Relaxed structures: Pnma BaI2(100) on P63mc ZnO(11-20)

1 cell of BaI2(100) on 2 of ZnO(11-20), with [010] along [0001]; the film is strained by +4.7% and −1.6% in the plane and −1.0% along its normal. The learned potential PET-MAD placed the film on the substrate, for up to three pairs of terminations. DFT then relaxed up to 6 Å on each side of the interface, with the rest of the substrate held and the rest of the film rigid, and the same atoms of each slab alone.

The interface (10 Ba, 20 I, 56 O and 56 Zn atoms), relaxed in r2SCAN+rVV10:
142
Lattice="5.2019 0 0 0 11.1961 0 0 0 57.6" pbc="T T F"
O 3.242 0.98 6.936
O 0.642 4.628 6.938
O 3.242 6.578 6.936
O 0.642 10.227 6.938
Zn 5.065 0.711 7.181
Zn 2.465 4.895 7.184
Zn 5.065 6.309 7.181
Zn 2.465 10.493 7.184
Zn 2.601 1.911 8.506
Zn 0 3.692 8.505
Zn 2.601 7.509 8.506
Zn 0 9.29 8.505
O 0.631 1.843 8.557
O 3.232 3.761 8.556
O 0.631 7.442 8.557
O 3.232 9.359 8.556
O 3.218 0.95 10.154
Zn 5.193 0.916 10.188
O 0.618 4.651 10.155
Zn 2.592 4.683 10.189
O 3.218 6.548 10.154
Zn 5.193 6.514 10.188
O 0.618 10.249 10.155
Zn 2.592 10.281 10.189
O 0.627 1.866 11.777
Zn 2.603 1.866 11.777
Zn 0.002 3.732 11.777
O 3.228 3.732 11.777
O 0.627 7.464 11.777
Zn 2.603 7.464 11.777
Zn 0.002 9.33 11.777
O 3.228 9.33 11.777
Zn 0.002 0.933 13.393
O 3.228 0.933 13.393
O 0.627 4.665 13.393
Zn 2.603 4.665 13.393
Zn 0.002 6.531 13.393
O 3.228 6.531 13.393
O 0.627 10.263 13.393
Zn 2.603 10.263 13.393
O 0.627 1.866 15.009
Zn 2.603 1.866 15.009
Zn 0.002 3.732 15.009
O 3.228 3.732 15.009
O 0.627 7.464 15.009
Zn 2.603 7.464 15.009
Zn 0.002 9.33 15.009
O 3.228 9.33 15.009
Zn 0.002 0.933 16.625
O 3.228 0.933 16.625
O 0.627 4.665 16.625
Zn 2.603 4.665 16.625
Zn 0.002 6.531 16.625
O 3.228 6.531 16.625
O 0.627 10.263 16.625
Zn 2.603 10.263 16.625
O 0.627 1.866 18.241
Zn 2.603 1.866 18.241
Zn 0.002 3.732 18.241
O 3.228 3.732 18.241
O 0.627 7.464 18.241
Zn 2.603 7.464 18.241
Zn 0.002 9.33 18.241
O 3.228 9.33 18.241
Zn 0.002 0.933 19.857
O 3.228 0.933 19.857
O 0.627 4.665 19.857
Zn 2.603 4.665 19.857
Zn 0.002 6.531 19.857
O 3.228 6.531 19.857
O 0.627 10.263 19.857
Zn 2.603 10.263 19.857
O 0.627 1.866 21.473
Zn 2.603 1.866 21.473
Zn 0.002 3.732 21.473
O 3.228 3.732 21.473
O 0.627 7.464 21.473
Zn 2.603 7.464 21.473
Zn 0.002 9.33 21.473
O 3.228 9.33 21.473
Zn 0.015 0.937 23.114
O 3.238 0.929 23.082
O 0.625 4.653 23.085
Zn 2.597 4.655 23.089
Zn 0.001 6.518 23.066
O 3.234 6.51 23.054
O 0.63 10.271 23.089
Zn 2.604 10.26 23.092
O 0.634 7.497 24.626
Zn 2.599 7.494 24.613
Zn 2.594 1.854 24.671
O 3.217 3.71 24.688
Zn 5.185 3.697 24.674
Zn 0.012 9.363 24.734
O 3.232 9.356 24.719
O 0.619 1.836 24.777
Zn 0.011 6.489 26.23
O 3.248 6.5 26.201
O 3.229 0.954 26.338
O 0.636 4.621 26.271
Zn 2.605 4.673 26.329
O 0.631 10.345 26.342
Zn 2.603 10.285 26.374
Zn 5.194 0.984 26.477
Zn 2.497 7.684 27.513
Zn 2.415 2.089 27.631
O 0.66 7.527 27.67
O 3.248 3.721 27.893
Zn 5.138 3.769 27.877
O 3.263 9.334 27.923
Zn 5.154 9.271 27.852
O 0.606 1.907 28.177
I 0.719 5.335 29.88
I 0.766 9.661 30.381
Ba 0.649 1.887 30.909
Ba 3.366 7.322 31.406
I 3.28 3.645 32.172
I 3.316 10.328 33.328
I 0.735 6.639 33.722
I 0.713 2.059 34.771
Ba 3.313 4.233 35.683
Ba 0.71 9.832 35.688
I 3.313 7.657 36.598
I 3.314 0.995 37.666
I 0.711 4.733 38.101
I 0.71 9.273 39.176
Ba 0.712 1.501 40.087
Ba 3.313 7.098 40.086
I 3.311 3.675 40.998
I 3.31 10.333 42.074
I 0.712 6.596 42.505
I 0.713 2.059 43.576
Ba 3.313 4.233 44.488
Ba 0.71 9.832 44.492
I 3.313 7.657 45.403
I 3.309 1.029 46.506
I 0.711 4.76 47.012
I 0.709 9.097 48.09
Ba 3.307 6.912 48.686
Ba 0.71 1.431 49.135
I 3.303 3.841 50.21
I 3.315 10.902 50.69

The strained slab of Pnma BaI2(100) alone (10 Ba and 20 I atoms), relaxed in r2SCAN+rVV10:
30
Lattice="5.2019 0 0 0 11.1961 0 0 0 34.56" pbc="T T F"
I 0.714 5.282 6.693
I 0.713 9.447 7.205
Ba 3.314 7.029 8.223
Ba 0.714 1.345 8.67
I 3.315 3.494 9.277
I 3.315 10.347 10.392
I 0.714 6.586 10.882
I 0.717 2.063 11.972
Ba 3.316 4.237 12.883
Ba 0.714 9.836 12.888
I 3.316 7.661 13.798
I 3.317 0.999 14.866
I 0.715 4.737 15.301
I 0.714 9.278 16.377
Ba 0.715 1.505 17.288
Ba 3.316 7.102 17.287
I 3.314 3.679 18.198
I 3.313 10.337 19.275
I 0.715 6.601 19.705
I 0.717 2.063 20.776
Ba 3.316 4.237 21.688
Ba 0.714 9.836 21.693
I 3.316 7.661 22.603
I 3.312 1.033 23.706
I 0.715 4.764 24.212
I 0.713 9.102 25.291
Ba 3.311 6.916 25.886
Ba 0.713 1.435 26.335
I 3.306 3.845 27.411
I 3.319 10.906 27.89

The interface (10 Ba, 20 I, 56 O and 56 Zn atoms), relaxed in r2SCAN+rVV10:
142
Lattice="5.2019 0 0 0 11.1961 0 0 0 57.6" pbc="T T F"
O 3.242 0.98 6.507
O 0.642 4.628 6.51
O 3.242 6.578 6.507
O 0.642 10.227 6.51
Zn 5.065 0.711 6.753
Zn 2.465 4.895 6.755
Zn 5.065 6.309 6.753
Zn 2.465 10.493 6.755
O 0.631 1.843 8.129
Zn 2.601 1.911 8.078
Zn 0 3.692 8.076
O 3.232 3.761 8.128
O 0.631 7.442 8.129
Zn 2.601 7.509 8.078
Zn 0 9.29 8.076
O 3.232 9.359 8.128
O 3.218 0.95 9.725
O 0.618 4.651 9.726
O 3.218 6.548 9.725
O 0.618 10.249 9.726
Zn 5.193 0.916 9.759
Zn 2.592 4.683 9.761
Zn 5.193 6.514 9.759
Zn 2.592 10.281 9.761
O 0.627 1.866 11.348
Zn 2.603 1.866 11.348
Zn 0.002 3.732 11.348
O 3.228 3.732 11.348
O 0.627 7.464 11.348
Zn 2.603 7.464 11.348
Zn 0.002 9.33 11.348
O 3.228 9.33 11.348
Zn 0.002 0.933 12.964
O 3.228 0.933 12.964
O 0.627 4.665 12.964
Zn 2.603 4.665 12.964
Zn 0.002 6.531 12.964
O 3.228 6.531 12.964
O 0.627 10.263 12.964
Zn 2.603 10.263 12.964
O 0.627 1.866 14.58
Zn 2.603 1.866 14.58
Zn 0.002 3.732 14.58
O 3.228 3.732 14.58
O 0.627 7.464 14.58
Zn 2.603 7.464 14.58
Zn 0.002 9.33 14.58
O 3.228 9.33 14.58
Zn 0.002 0.933 16.196
O 3.228 0.933 16.196
O 0.627 4.665 16.196
Zn 2.603 4.665 16.196
Zn 0.002 6.531 16.196
O 3.228 6.531 16.196
O 0.627 10.263 16.196
Zn 2.603 10.263 16.196
O 0.627 1.866 17.812
Zn 2.603 1.866 17.812
Zn 0.002 3.732 17.812
O 3.228 3.732 17.812
O 0.627 7.464 17.812
Zn 2.603 7.464 17.812
Zn 0.002 9.33 17.812
O 3.228 9.33 17.812
Zn 0.002 0.933 19.428
O 3.228 0.933 19.428
O 0.627 4.665 19.428
Zn 2.603 4.665 19.428
Zn 0.002 6.531 19.428
O 3.228 6.531 19.428
O 0.627 10.263 19.428
Zn 2.603 10.263 19.428
O 0.627 1.866 21.044
Zn 2.603 1.866 21.044
Zn 0.002 3.732 21.044
O 3.228 3.732 21.044
O 0.627 7.464 21.044
Zn 2.603 7.464 21.044
Zn 0.002 9.33 21.044
O 3.228 9.33 21.044
O 0.636 4.667 22.649
O 0.637 10.272 22.641
Zn 0.007 0.932 22.659
O 3.233 0.94 22.659
Zn 2.611 4.666 22.666
Zn 0.009 6.534 22.659
O 3.237 6.527 22.655
Zn 2.608 10.268 22.652
Zn 2.592 1.874 24.247
Zn 5.193 3.713 24.222
Zn 0.017 9.327 24.243
O 0.619 1.853 24.287
O 3.218 3.743 24.306
O 0.647 7.463 24.263
Zn 2.621 7.487 24.254
O 3.247 9.349 24.257
O 0.621 4.661 25.847
O 0.672 10.255 25.85
Zn 0.006 0.886 25.934
O 3.231 0.973 25.904
Zn 2.582 4.722 25.929
Zn 0.027 6.536 25.905
O 3.261 6.54 25.871
Zn 2.645 10.283 25.913
Zn 2.431 2.106 27.233
Zn 4.979 3.584 27.183
Zn 2.564 7.628 27.339
Zn 0.017 9.133 27.332
O 3.35 9.333 27.422
O 0.59 1.93 27.474
O 0.714 7.367 27.498
O 3.169 3.814 27.583
I 1.007 10.544 29.421
I 3.578 7.068 30.094
Ba 0.996 5.304 31.335
Ba 3.608 10.489 31.437
I 0.999 1.957 32.187
I 0.982 8.4 33.281
I 3.593 4.798 33.77
I 3.592 0.186 34.812
Ba 0.99 2.36 35.724
Ba 3.589 7.959 35.728
I 0.989 5.784 36.639
I 0.991 10.318 37.707
I 3.59 2.86 38.142
I 3.589 7.401 39.218
Ba 0.99 5.225 40.127
Ba 3.59 10.824 40.128
I 0.988 1.802 41.039
I 0.987 8.46 42.116
I 3.591 4.724 42.546
I 3.592 0.186 43.617
Ba 0.99 2.36 44.529
Ba 3.589 7.959 44.533
I 0.989 5.784 45.444
I 0.992 10.264 46.324
I 3.591 2.855 46.936
I 3.586 7.516 48.197
Ba 3.593 10.966 48.586
Ba 1.001 4.903 48.979
I 0.994 1.297 50.137
I 3.6 4.606 51.083

The strained slab of Pnma BaI2(100) alone (10 Ba and 20 I atoms), relaxed in r2SCAN+rVV10:
30
Lattice="5.2019 0 0 0 11.1961 0 0 0 35.84" pbc="T T F"
I 0.991 10.198 6.967
I 3.589 6.888 7.936
Ba 3.592 10.469 9.064
Ba 0.988 5.339 9.443
I 0.987 1.894 9.857
I 0.985 8.447 11.114
I 3.588 4.636 11.72
I 3.588 0.17 12.604
Ba 0.986 2.344 13.515
Ba 3.585 7.942 13.52
I 0.986 5.768 14.43
I 0.987 10.302 15.498
I 3.586 2.844 15.933
I 3.585 7.384 17.009
Ba 0.986 5.209 17.919
Ba 3.587 10.808 17.92
I 0.984 1.786 18.83
I 0.983 8.444 19.907
I 3.587 4.707 20.337
I 3.588 0.17 21.409
Ba 0.986 2.344 22.32
Ba 3.585 7.942 22.325
I 0.986 5.768 23.235
I 0.989 10.248 24.116
I 3.587 2.839 24.728
I 3.582 7.499 25.988
Ba 3.589 10.95 26.377
Ba 0.997 4.886 26.77
I 0.99 1.28 27.928
I 3.596 4.59 28.875
